Relaxed structures from a DFT study of TiCpNCl adsorbed on N/Ti-terminated TiN(100)

They can include metastable forms and reference structures, such as a clean host or a free molecule. Learned potentials proposed many of the starting structures, and made any amorphous part.

A slab (C5ClH5N49Ti49), relaxed in rev-vdW-DF2 with the first 48 atoms held:
109
Lattice="10.7848 0 0 -4.148 9.9552 0 0 0 25" pbc="T T F"
N 0.01 0 6
Ti 2.084 0.415 6
N 4.158 0.83 6
Ti 6.232 1.244 6
N 8.306 1.659 6
Ti -0.405 2.074 6
N 1.669 2.489 6
Ti 3.743 2.904 6
N 5.817 3.318 6
Ti 7.891 3.733 6
N -0.82 4.148 6
Ti 1.254 4.563 6
N 3.328 4.978 6
Ti 5.402 5.392 6
N 7.476 5.807 6
Ti -1.234 6.222 6
N 0.84 6.637 6
Ti 2.914 7.052 6
N 4.988 7.466 6
Ti 7.062 7.881 6
N -1.649 8.296 6
Ti 0.425 8.711 6
N 2.499 9.126 6
Ti 4.573 9.54 6
Ti 0.01 0 8.115
N 2.084 0.415 8.115
Ti 4.158 0.83 8.115
N 6.232 1.244 8.115
Ti 8.306 1.659 8.115
N -0.405 2.074 8.115
Ti 1.669 2.489 8.115
N 3.743 2.904 8.115
Ti 5.817 3.318 8.115
N 7.891 3.733 8.115
Ti -0.82 4.148 8.115
N 1.254 4.563 8.115
Ti 3.328 4.978 8.115
N 5.402 5.392 8.115
Ti 7.476 5.807 8.115
N -1.234 6.222 8.115
Ti 0.84 6.637 8.115
N 2.914 7.052 8.115
Ti 4.988 7.466 8.115
N 7.062 7.881 8.115
Ti -1.649 8.296 8.115
N 0.425 8.711 8.115
Ti 2.499 9.126 8.115
N 4.573 9.54 8.115
Ti 6.222 1.243 10.224
N 8.31 1.659 10.242
Ti -0.375 2.039 10.229
Ti 3.727 2.893 10.226
N 5.815 3.316 10.238
Ti 7.895 3.725 10.21
N -0.82 4.141 10.243
Ti 1.257 4.54 10.224
N 3.329 4.976 10.239
Ti 5.403 5.386 10.213
N 7.475 5.811 10.241
Ti -1.236 6.237 10.22
N 0.839 6.633 10.232
Ti 2.909 7.051 10.208
N 4.988 7.464 10.238
Ti 7.068 7.918 10.221
Ti 0.404 8.718 10.215
N 2.504 9.126 10.236
Ti 4.608 9.551 10.207
N 0.014 0.001 10.279
Ti 2.059 0.423 10.329
N 4.146 0.829 10.25
N 1.669 2.489 10.252
N -1.654 8.306 10.254
Ti 8.29 1.669 12.231
Ti 5.82 3.329 12.229
Ti -0.834 4.161 12.228
Ti 3.34 4.988 12.229
Ti 7.464 5.79 12.225
Ti 0.857 6.63 12.215
Ti 4.981 7.448 12.227
Ti 2.504 9.108 12.215
Ti 4.226 0.843 12.254
N -0.434 2.098 12.326
Ti 1.667 2.559 12.346
N 1.249 4.595 12.334
N 7.049 7.844 12.333
Ti -1.634 8.24 12.276
N 0.441 8.702 12.338
N 4.541 9.529 12.346
N 6.238 1.24 12.394
N 3.761 2.915 12.355
N 7.891 3.733 12.377
N 5.405 5.391 12.379
N -1.235 6.22 12.388
N 2.915 7.05 12.377
N 2.104 0.421 12.515
Ti 6.564 9.926 12.601
N 0.14 0.003 14.434
Ti 1.833 0.465 14.562
H -0.774 7.675 14.583
H 0.854 9.862 14.733
Cl 1.656 2.817 14.869
C -0.946 8.572 15.182
C -0.065 9.702 15.296
C -1.956 8.708 16.172
C 3.586 0.576 16.32
H -2.782 8.023 16.338
H 4 1.535 16.621
C -1.735 9.929 16.853
H 1.778 0.393 17.63

A slab (C5ClH5N49Ti49), relaxed in rev-vdW-DF2 with the first 48 atoms held:
109
Lattice="10.7848 0 0 -4.148 9.9552 0 0 0 25" pbc="T T F"
N 0.01 0 6
Ti 2.084 0.415 6
N 4.158 0.83 6
Ti 6.232 1.244 6
N 8.306 1.659 6
Ti -0.405 2.074 6
N 1.669 2.489 6
Ti 3.743 2.904 6
N 5.817 3.318 6
Ti 7.891 3.733 6
N -0.82 4.148 6
Ti 1.254 4.563 6
N 3.328 4.978 6
Ti 5.402 5.392 6
N 7.476 5.807 6
Ti -1.234 6.222 6
N 0.84 6.637 6
Ti 2.914 7.052 6
N 4.988 7.466 6
Ti 7.062 7.881 6
N -1.649 8.296 6
Ti 0.425 8.711 6
N 2.499 9.126 6
Ti 4.573 9.54 6
Ti 0.01 0 8.115
N 2.084 0.415 8.115
Ti 4.158 0.83 8.115
N 6.232 1.244 8.115
Ti 8.306 1.659 8.115
N -0.405 2.074 8.115
Ti 1.669 2.489 8.115
N 3.743 2.904 8.115
Ti 5.817 3.318 8.115
N 7.891 3.733 8.115
Ti -0.82 4.148 8.115
N 1.254 4.563 8.115
Ti 3.328 4.978 8.115
N 5.402 5.392 8.115
Ti 7.476 5.807 8.115
N -1.234 6.222 8.115
Ti 0.84 6.637 8.115
N 2.914 7.052 8.115
Ti 4.988 7.466 8.115
N 7.062 7.881 8.115
Ti -1.649 8.296 8.115
N 0.425 8.711 8.115
Ti 2.499 9.126 8.115
N 4.573 9.54 8.115
Ti 2.079 0.413 10.208
N 4.158 0.827 10.238
Ti 6.239 1.28 10.222
Ti -0.427 2.08 10.215
N 1.674 2.488 10.236
Ti 3.778 2.914 10.207
Ti 1.244 4.561 10.224
N 3.332 4.978 10.242
Ti 5.432 5.358 10.229
Ti -1.251 6.211 10.226
N 0.838 6.634 10.238
Ti 2.918 7.043 10.21
N 4.988 7.459 10.244
Ti 7.064 7.858 10.224
N -1.649 8.294 10.239
Ti 0.425 8.704 10.213
N 2.497 9.129 10.241
Ti 4.571 9.555 10.221
N -4.139 9.951 10.232
N 8.301 1.668 10.254
N 5.821 3.319 10.278
Ti 7.866 3.741 10.329
N -0.832 4.147 10.25
N 7.476 5.806 10.253
Ti 4.151 0.811 12.226
Ti 1.674 2.471 12.214
Ti 3.312 4.988 12.231
Ti 0.842 6.647 12.229
Ti 4.973 7.479 12.228
Ti -1.638 8.305 12.229
Ti 2.486 9.108 12.225
Ti -4.121 9.948 12.215
N 6.218 1.206 12.333
Ti 8.321 1.602 12.278
N -0.389 2.065 12.339
N 3.71 2.891 12.345
Ti -0.752 4.161 12.253
N 5.373 5.416 12.326
Ti 7.475 5.875 12.348
N 7.056 7.912 12.335
N 2.085 0.413 12.377
N 1.259 4.558 12.394
N -1.216 6.232 12.355
N 2.913 7.051 12.377
N 0.427 8.709 12.379
N 4.572 9.537 12.386
N 7.91 3.737 12.516
Ti 5.731 3.29 12.597
N 5.938 3.326 14.43
H 9.137 1 14.562
Ti 7.634 3.77 14.562
H 0.004 3.165 14.752
Cl 7.48 6.124 14.874
C 8.969 1.894 15.167
C -0.92 3.009 15.307
C 7.95 2.03 16.149
H 7.113 1.354 16.297
C -1.417 3.83 16.337
H -0.992 4.779 16.655
C 8.181 3.237 16.85
H 7.543 3.654 17.626
